Relaxed structures: Pnma SrHfO3(010) on F-43m GaAs(100)

1 cell of SrHfO3(010) on 2 of GaAs(100), with [100] along [001]; the film is strained by −1.9% and −2.2% in the plane and +1.5% along its normal. The learned potential PET-MAD placed the film on the substrate, for up to three pairs of terminations. DFT then relaxed up to 6 Å on each side of the interface, with the rest of the substrate held and the rest of the film rigid, and the same atoms of each slab alone.

The interface (16 As, 16 Ga, 10 Hf, 30 O and 10 Sr atoms), relaxed in r2SCAN+rVV10:
82
Lattice="3.9949 3.9949 0 -3.9949 3.9949 0 0 0 56" pbc="T T F"
Ga -3.994 3.994 7.259
As -0.006 2.286 7.354
As -0.003 5.702 7.353
Ga 1.994 1.995 8.861
Ga 1.993 5.991 8.86
As -2 3.992 10.309
As 1.999 3.991 10.307
Ga 0 0 11.716
Ga 0 3.995 11.716
As 0 1.998 13.128
As 0 5.992 13.128
Ga -1.998 1.998 14.541
Ga 1.998 1.998 14.541
As -1.998 3.995 15.953
As 1.997 3.995 15.953
Ga 0 0 17.366
Ga 0 3.995 17.366
As 0 1.998 18.778
As 0 5.992 18.778
Ga -1.998 1.998 20.191
Ga 1.998 1.998 20.191
As -1.998 3.995 21.603
As 1.997 3.995 21.603
Ga 0 0.005 23.026
Ga 0 3.995 23
As -0.003 2.021 24.425
As 0.006 5.975 24.418
Ga -1.991 5.994 25.831
Ga 1.994 5.993 25.851
As -2.274 4.012 27.285
As 2.273 3.989 27.288
Ga -0.001 3.934 27.891
O -0.006 3.776 29.764
Hf -2.05 3.971 30.244
Hf 2.047 3.99 30.248
O 1.82 5.965 30.265
O -1.877 5.967 30.495
O -0.006 0.095 30.646
Sr 0.057 2.039 32.202
O -1.679 3.824 32.244
O 1.617 4.069 32.244
Sr 0.026 6.027 32.23
O -0.015 0.329 33.995
O -1.622 5.966 34.121
Hf -2.015 3.975 34.311
Hf 1.975 3.951 34.313
O 1.624 5.964 34.519
O -0.015 3.604 34.61
Sr -0.137 1.882 36.37
O 2.287 3.783 36.371
O -2.22 4.254 36.371
Sr -0.098 5.842 36.37
O -0.014 3.624 38.16
O 1.64 5.96 38.175
Hf -2.012 3.964 38.437
Hf 1.983 3.963 38.438
O -0.014 0.307 38.717
O -1.667 5.961 38.701
Sr 0.103 2.049 40.505
O -1.806 3.673 40.506
O 1.679 4.143 40.506
Sr 0.069 6.079 40.505
O -0.015 0.311 42.296
O -1.665 5.962 42.31
Hf -2.012 3.964 42.572
Hf 1.983 3.963 42.572
O 1.64 5.961 42.836
O -0.014 3.627 42.855
Sr -0.128 1.87 44.626
O 2.272 3.796 44.634
O -2.191 4.244 44.633
Sr -0.108 5.849 44.623
O -0.017 3.516 46.502
O 1.536 5.957 46.505
Hf -2.018 3.975 46.743
Hf 1.995 3.957 46.743
O -0.018 0.43 46.93
O -1.55 5.958 46.925
Sr 0.031 2.147 48.67
Sr 0.164 6.014 48.668
O -1.9 3.679 48.775
O 1.698 4.072 48.774

The strained slab of Pnma SrHfO3(010) alone (10 Hf, 30 O and 10 Sr atoms), relaxed in r2SCAN+rVV10:
50
Lattice="3.9949 3.9949 0 -3.9949 3.9949 0 0 0 32" pbc="T T F"
O -0.012 3.693 6.578
O 1.704 5.973 6.594
Hf -1.955 3.942 6.905
Hf 1.95 4.028 6.905
O -0.019 0.145 7.104
O -1.845 5.966 7.106
Sr 0.112 2.017 8.767
Sr 0.028 6.099 8.772
O -1.785 3.683 8.865
O 1.685 4.191 8.865
O -0.013 0.338 10.639
O -1.652 5.973 10.653
Hf -2.016 3.973 10.94
Hf 1.982 3.97 10.94
O -0.013 3.629 11.217
O 1.635 5.973 11.204
Sr -0.135 1.891 12.989
O 2.29 3.792 12.99
O -2.217 4.263 12.989
Sr -0.095 5.851 12.989
O -0.012 3.633 14.779
O 1.642 5.969 14.794
Hf -2.01 3.973 15.056
Hf 1.986 3.972 15.056
O -0.012 0.316 15.336
O -1.664 5.97 15.32
Sr 0.106 2.058 17.124
O -1.803 3.682 17.125
O 1.682 4.152 17.125
Sr 0.072 6.088 17.124
O -0.012 0.32 18.915
O -1.663 5.971 18.929
Hf -2.009 3.973 19.191
Hf 1.985 3.972 19.191
O -0.012 3.636 19.474
O 1.643 5.97 19.455
Sr -0.125 1.879 21.245
Sr -0.106 5.858 21.242
O 2.274 3.805 21.252
O -2.189 4.253 21.252
O -0.015 3.525 23.121
O 1.538 5.966 23.124
Hf -2.015 3.984 23.362
Hf 1.997 3.966 23.361
O -0.015 0.439 23.549
O -1.547 5.967 23.543
Sr 0.034 2.156 25.289
Sr 0.167 6.023 25.286
O -1.898 3.688 25.394
O 1.7 4.081 25.393

The interface (16 As, 16 Ga, 10 Hf, 30 O and 10 Sr atoms), relaxed in r2SCAN+rVV10:
82
Lattice="3.9949 3.9949 0 -3.9949 3.9949 0 0 0 56" pbc="T T F"
Ga -3.994 3.994 7.214
As -0.006 2.286 7.309
As -0.003 5.702 7.308
Ga 1.994 1.995 8.816
Ga 1.993 5.991 8.815
As -2 3.992 10.264
As 1.999 3.991 10.262
Ga 0 0 11.671
Ga 0 3.995 11.671
As 0 1.998 13.083
As 0 5.992 13.083
Ga -1.998 1.998 14.496
Ga 1.998 1.998 14.496
As -1.998 3.995 15.908
As 1.997 3.995 15.908
Ga 0 0 17.321
Ga 0 3.995 17.321
As 0 1.998 18.733
As 0 5.992 18.733
Ga -1.998 1.998 20.145
Ga 1.998 1.998 20.145
As -1.998 3.995 21.558
As 1.997 3.995 21.558
Ga 0.001 0.022 22.972
Ga -0.002 3.998 22.962
As -0.005 2.019 24.39
As 0.006 6.001 24.358
Ga -1.976 5.984 25.771
Ga 1.978 5.993 25.796
As -2.264 4.022 27.25
As 2.225 3.992 27.278
Ga -0.024 3.893 27.998
O -0.11 3.727 29.898
Sr -1.849 5.766 30.025
Sr 2.1 5.731 30.05
O 0.16 7.14 30.107
O 0.443 1.596 31.781
O 2.029 4.026 31.851
Hf 0.042 7.575 32.029
Hf 0.055 3.586 32.097
O -1.94 3.182 32.279
O -0.381 5.559 32.35
O 0.321 3.369 34.128
Sr 1.931 5.49 34.141
O 3.865 3.874 34.157
Sr -2.05 5.444 34.156
O -1.953 3.228 35.946
O -0.294 5.569 35.931
Hf 0.046 3.571 36.208
Hf 0.044 7.566 36.209
O 0.384 1.574 36.488
O 2.042 3.917 36.472
O -0.246 3.777 38.277
Sr -1.87 5.686 38.276
Sr 2.161 5.652 38.276
O 0.224 7.262 38.277
O 0.388 1.574 40.067
O 2.044 3.918 40.081
Hf 0.046 3.571 40.343
Hf 0.045 7.566 40.343
O -1.952 3.229 40.607
O -0.292 5.569 40.626
O 0.336 3.363 42.412
O 3.86 3.876 42.412
Sr -2.036 5.446 42.411
Sr 1.924 5.485 42.411
O -1.953 3.228 44.216
O -0.294 5.569 44.201
Hf 0.045 3.565 44.468
Hf 0.039 7.566 44.469
O 2.043 3.941 44.744
O 0.412 1.575 44.76
O -0.237 3.781 46.539
O 0.245 7.271 46.539
Sr 2.167 5.612 46.64
Sr -1.909 5.69 46.644
O 0.237 1.563 48.318
O 2.036 3.758 48.313
Hf 0.012 3.623 48.505
Hf 0.096 7.53 48.505
O -1.951 3.255 48.783
O -0.267 5.566 48.805

The strained slab of Pnma SrHfO3(010) alone (10 Hf, 30 O and 10 Sr atoms), relaxed in r2SCAN+rVV10:
50
Lattice="3.9949 3.9949 0 -3.9949 3.9949 0 0 0 32" pbc="T T F"
O -0.222 3.709 6.598
O 0.155 7.325 6.598
Sr -1.777 5.636 6.716
Sr 2.085 5.769 6.718
O 0.51 1.597 8.452
O 2.039 4.063 8.458
Hf 0.057 3.589 8.635
Hf 0.036 7.606 8.635
O -1.956 3.155 8.863
O -0.397 5.592 8.865
O 0.313 3.412 10.734
O 3.863 3.873 10.734
Sr -2.046 5.48 10.75
Sr 1.926 5.502 10.753
O -1.956 3.251 12.541
O -0.297 5.592 12.525
Hf 0.043 3.594 12.803
Hf 0.041 7.59 12.803
O 0.38 1.597 13.082
O 2.039 3.94 13.067
O -0.248 3.8 14.871
Sr -1.873 5.71 14.87
Sr 2.158 5.676 14.871
O 0.222 7.286 14.871
O 0.385 1.597 16.661
O 2.041 3.941 16.675
Hf 0.043 3.595 16.938
Hf 0.042 7.589 16.938
O -1.955 3.252 17.202
O -0.295 5.592 17.22
O 0.333 3.387 19.006
O 3.857 3.899 19.006
Sr -2.039 5.469 19.006
Sr 1.921 5.508 19.006
O -1.956 3.251 20.811
O -0.297 5.592 20.795
Hf 0.042 3.588 21.062
Hf 0.036 7.59 21.063
O 2.04 3.965 21.338
O 0.409 1.598 21.354
O -0.24 3.804 23.134
O 0.242 7.294 23.133
Sr 2.164 5.635 23.234
Sr -1.912 5.713 23.239
O 0.234 1.587 24.912
O 2.033 3.781 24.907
Hf 0.009 3.647 25.099
Hf 0.093 7.553 25.099
O -1.954 3.278 25.377
O -0.27 5.59 25.4

The interface (16 As, 16 Ga, 10 Hf, 30 O and 10 Sr atoms), relaxed in r2SCAN+rVV10:
82
Lattice="3.9949 3.9949 0 -3.9949 3.9949 0 0 0 57.6" pbc="T T F"
As 0.002 5.972 6.556
Ga -1.498 5.989 8.342
Ga 1.494 5.989 8.348
As -1.999 3.994 9.668
As 1.998 3.991 9.669
Ga 0 0.022 11.101
Ga -0.001 3.974 11.1
As 0 1.998 12.516
As 0 5.992 12.516
Ga -1.998 1.998 13.928
Ga 1.998 1.998 13.928
As -1.998 3.995 15.341
As 1.997 3.995 15.341
Ga 0 0 16.753
Ga 0 3.995 16.753
As 0 1.998 18.166
As 0 5.992 18.166
Ga -1.998 1.998 19.578
Ga 1.998 1.998 19.578
As -1.998 3.995 20.991
As 1.997 3.995 20.991
Ga 0 0 22.403
Ga 0 3.995 22.403
As -0.003 1.995 23.828
As 0.003 5.991 23.787
Ga -1.96 5.995 25.21
Ga 1.958 5.993 25.224
As -1.984 4.004 26.638
As 1.994 3.987 26.643
Ga 0.002 3.132 27.77
Ga 0.008 0.532 27.909
As -0.007 1.722 29.946
Sr 2.142 3.424 31.732
O 0.128 0.958 31.771
Sr -1.92 3.507 31.772
O -0.332 5.505 31.768
O 0.42 3.323 33.507
O 1.992 5.779 33.556
Hf -0.011 5.337 33.746
Hf -0.025 1.355 33.856
O -2.02 4.926 34.058
O -0.42 7.341 34.057
O -0.209 1.639 35.877
Sr -2.154 3.24 35.882
Sr 1.894 3.218 35.878
O 0.273 5.13 35.875
O -2.018 4.981 37.678
O -0.358 7.322 37.663
Hf -0.02 1.329 37.941
Hf -0.018 5.324 37.94
O 0.319 3.326 38.22
O 1.978 5.669 38.205
O 0.16 1.025 40.009
Sr -1.898 3.41 40.009
Sr 2.061 3.444 40.008
O -0.31 5.53 40.009
O 0.324 3.326 41.799
O 1.979 5.67 41.813
Hf -0.019 1.329 42.076
Hf -0.018 5.324 42.076
O -2.016 4.981 42.34
O -0.356 7.322 42.358
O -0.2 1.633 44.144
Sr -2.136 3.243 44.144
Sr 1.895 3.203 44.144
O 0.272 5.116 44.144
O -2.018 4.981 45.948
O -0.358 7.322 45.933
Hf -0.025 1.329 46.201
Hf -0.019 5.317 46.2
O 0.348 3.327 46.492
O 1.979 5.694 46.476
O 0.181 1.033 48.271
O -0.301 5.534 48.271
Sr -1.892 3.37 48.372
Sr 2.021 3.448 48.377
O 1.972 5.511 50.045
O 0.173 3.316 50.05
Hf 0.032 1.293 50.237
Hf -0.052 5.376 50.237
O -2.015 5.008 50.515
O -0.331 7.319 50.538
